Relaxed structures from a DFT study of CH2 adsorbed on Si-terminated CoSi2(111)

They can include metastable forms and reference structures, such as a clean host or a free molecule. Learned potentials proposed many of the starting structures, and made any amorphous part.

A slab (CCo36H2Si72), relaxed in rev-vdW-DF2 with the first 54 atoms held:
111
Lattice="11.3475 0 0 -5.6737 9.8272 0 0 0 25" pbc="T T F"
Si 0 2.184 6
Si 3.783 2.184 6
Si 7.565 2.184 6
Si -1.891 5.46 6
Si 1.891 5.46 6
Si 5.674 5.46 6
Si -3.782 8.735 6
Si 0 8.735 6
Si 3.783 8.735 6
Co 1.891 1.092 6.772
Co 5.674 1.092 6.772
Co 9.456 1.092 6.772
Co 0 4.368 6.772
Co 3.783 4.368 6.772
Co 7.565 4.368 6.772
Co -1.891 7.643 6.772
Co 1.891 7.643 6.772
Co 5.674 7.643 6.772
Si 0 0 7.544
Si 3.783 0 7.544
Si 7.565 0 7.544
Si -1.891 3.276 7.544
Si 1.891 3.276 7.544
Si 5.674 3.276 7.544
Si -3.783 6.552 7.544
Si 0 6.552 7.544
Si 3.783 6.552 7.544
Si 1.891 1.092 9.088
Si 5.674 1.092 9.088
Si 9.456 1.092 9.088
Si 0 4.368 9.088
Si 3.783 4.368 9.088
Si 7.565 4.368 9.088
Si -1.891 7.643 9.088
Si 1.891 7.643 9.088
Si 5.674 7.643 9.088
Co 0 0 9.861
Co 3.783 0 9.861
Co 7.565 0 9.861
Co -1.891 3.276 9.861
Co 1.891 3.276 9.861
Co 5.674 3.276 9.861
Co -3.783 6.552 9.861
Co 0 6.552 9.861
Co 3.783 6.552 9.861
Si 0 2.184 10.633
Si 3.783 2.184 10.633
Si 7.565 2.184 10.633
Si -1.891 5.46 10.633
Si 1.891 5.46 10.633
Si 5.674 5.46 10.633
Si -3.782 8.735 10.633
Si 0 8.735 10.633
Si 3.783 8.735 10.633
Si -1.869 3.255 12.195
Si 1.929 3.254 12.191
Si 5.706 3.253 12.195
Si -3.754 6.535 12.19
Si 0.029 6.542 12.195
Si 3.81 6.534 12.19
Si -5.645 9.812 12.19
Si -1.856 9.811 12.194
Si 1.915 9.813 12.179
Co 0.033 2.172 12.931
Co 3.815 2.165 12.938
Co -1.868 5.446 12.94
Co 1.918 5.436 12.931
Co 5.7 5.443 12.935
Co -3.755 8.721 12.935
Co 3.806 8.722 12.937
Co 7.585 2.162 12.957
Co 0.029 8.729 12.956
Si 1.917 1.079 13.712
Si 9.481 1.079 13.692
Si 0.02 4.356 13.706
Si 3.806 4.351 13.712
Si 7.585 4.35 13.714
Si -1.866 7.634 13.714
Si 1.915 7.628 13.692
Si 5.699 7.628 13.698
Si 5.692 1.081 13.763
Si 0.019 2.172 15.242
Si 1.91 5.449 15.242
Si 5.69 5.452 15.246
Si -3.768 8.725 15.246
Si 3.832 8.706 15.241
Si 7.568 2.143 15.275
Si 3.81 2.168 15.252
Si -1.877 5.451 15.258
Si 0.037 8.752 15.275
Co 1.907 1.093 16.019
Co 9.473 1.07 15.982
Co 7.579 4.346 16.019
Co 0.019 4.356 16.01
Co 3.789 4.353 16.019
Co -1.866 7.641 16.019
Co 1.918 7.64 15.982
Co 5.704 7.626 16.006
Co 5.647 1.107 16.144
Si -1.871 3.265 16.662
Si 1.889 3.277 16.698
Si 5.673 3.32 16.681
Si -3.76 6.538 16.696
Si 0.019 6.539 16.662
Si 3.794 6.541 16.676
Si -5.659 9.822 16.676
Si -1.931 9.805 16.681
Si 1.976 9.778 16.778
C 6.467 0.632 18.005
H 6.803 1.485 18.607
H 0.223 9.739 18.605

A slab (CCo36H2Si72), relaxed in rev-vdW-DF2 with the first 54 atoms held:
111
Lattice="11.3475 0 0 -5.6737 9.8272 0 0 0 25" pbc="T T F"
Si 0 2.184 6
Si 3.783 2.184 6
Si 7.565 2.184 6
Si -1.891 5.46 6
Si 1.891 5.46 6
Si 5.674 5.46 6
Si -3.782 8.735 6
Si 0 8.735 6
Si 3.783 8.735 6
Co 1.891 1.092 6.772
Co 5.674 1.092 6.772
Co 9.456 1.092 6.772
Co 0 4.368 6.772
Co 3.783 4.368 6.772
Co 7.565 4.368 6.772
Co -1.891 7.643 6.772
Co 1.891 7.643 6.772
Co 5.674 7.643 6.772
Si 0 0 7.544
Si 3.783 0 7.544
Si 7.565 0 7.544
Si -1.891 3.276 7.544
Si 1.891 3.276 7.544
Si 5.674 3.276 7.544
Si -3.783 6.552 7.544
Si 0 6.552 7.544
Si 3.783 6.552 7.544
Si 1.891 1.092 9.088
Si 5.674 1.092 9.088
Si 9.456 1.092 9.088
Si 0 4.368 9.088
Si 3.783 4.368 9.088
Si 7.565 4.368 9.088
Si -1.891 7.643 9.088
Si 1.891 7.643 9.088
Si 5.674 7.643 9.088
Co 0 0 9.861
Co 3.783 0 9.861
Co 7.565 0 9.861
Co -1.891 3.276 9.861
Co 1.891 3.276 9.861
Co 5.674 3.276 9.861
Co -3.783 6.552 9.861
Co 0 6.552 9.861
Co 3.783 6.552 9.861
Si 0 2.184 10.633
Si 3.783 2.184 10.633
Si 7.565 2.184 10.633
Si -1.891 5.46 10.633
Si 1.891 5.46 10.633
Si 5.674 5.46 10.633
Si -3.782 8.735 10.633
Si 0 8.735 10.633
Si 3.783 8.735 10.633
Si -1.858 3.257 12.19
Si 1.925 3.267 12.196
Si 5.708 3.26 12.19
Si -3.748 6.535 12.189
Si 0.036 6.54 12.18
Si 3.81 6.536 12.195
Si -5.649 9.805 12.191
Si -1.851 9.808 12.195
Si 1.92 9.806 12.195
Co 0.029 2.161 12.93
Co 3.817 2.171 12.939
Co 7.594 2.168 12.938
Co -1.858 5.444 12.94
Co 5.703 5.446 12.935
Co -3.758 8.722 12.93
Co 3.805 8.717 12.936
Co 1.918 5.456 12.955
Co 0.034 8.715 12.957
Si 1.917 1.081 13.703
Si 5.698 1.074 13.717
Si 9.479 1.076 13.713
Si 0.024 4.351 13.692
Si 3.802 4.358 13.711
Si 7.585 4.354 13.7
Si -1.871 7.63 13.69
Si 5.693 7.632 13.711
Si 1.918 7.634 13.762
Si 0.027 2.174 15.241
Si 7.595 2.178 15.249
Si -1.898 5.431 15.244
Si 5.705 5.45 15.245
Si -3.756 8.723 15.243
Si 3.815 2.176 15.257
Si 1.899 5.477 15.274
Si 0.039 8.697 15.275
Si 3.801 8.721 15.251
Co 1.915 1.081 16.005
Co 5.701 1.072 16.023
Co 9.493 1.078 16.021
Co 0.014 4.364 15.982
Co 3.798 4.365 16.014
Co 7.576 4.35 16.008
Co -1.867 7.62 15.98
Co 5.699 7.646 16.017
Co 1.959 7.663 16.139
Si 0.035 0.001 16.694
Si 7.6 0.045 16.68
Si -1.872 3.265 16.677
Si 1.904 3.263 16.657
Si 5.681 3.263 16.699
Si -3.768 6.546 16.676
Si 3.853 6.531 16.676
Si -1.88 9.818 16.664
Si -0.047 6.503 16.777
C 1.126 7.201 18.002
H 1.7 6.494 18.614
H 0.778 8.058 18.593
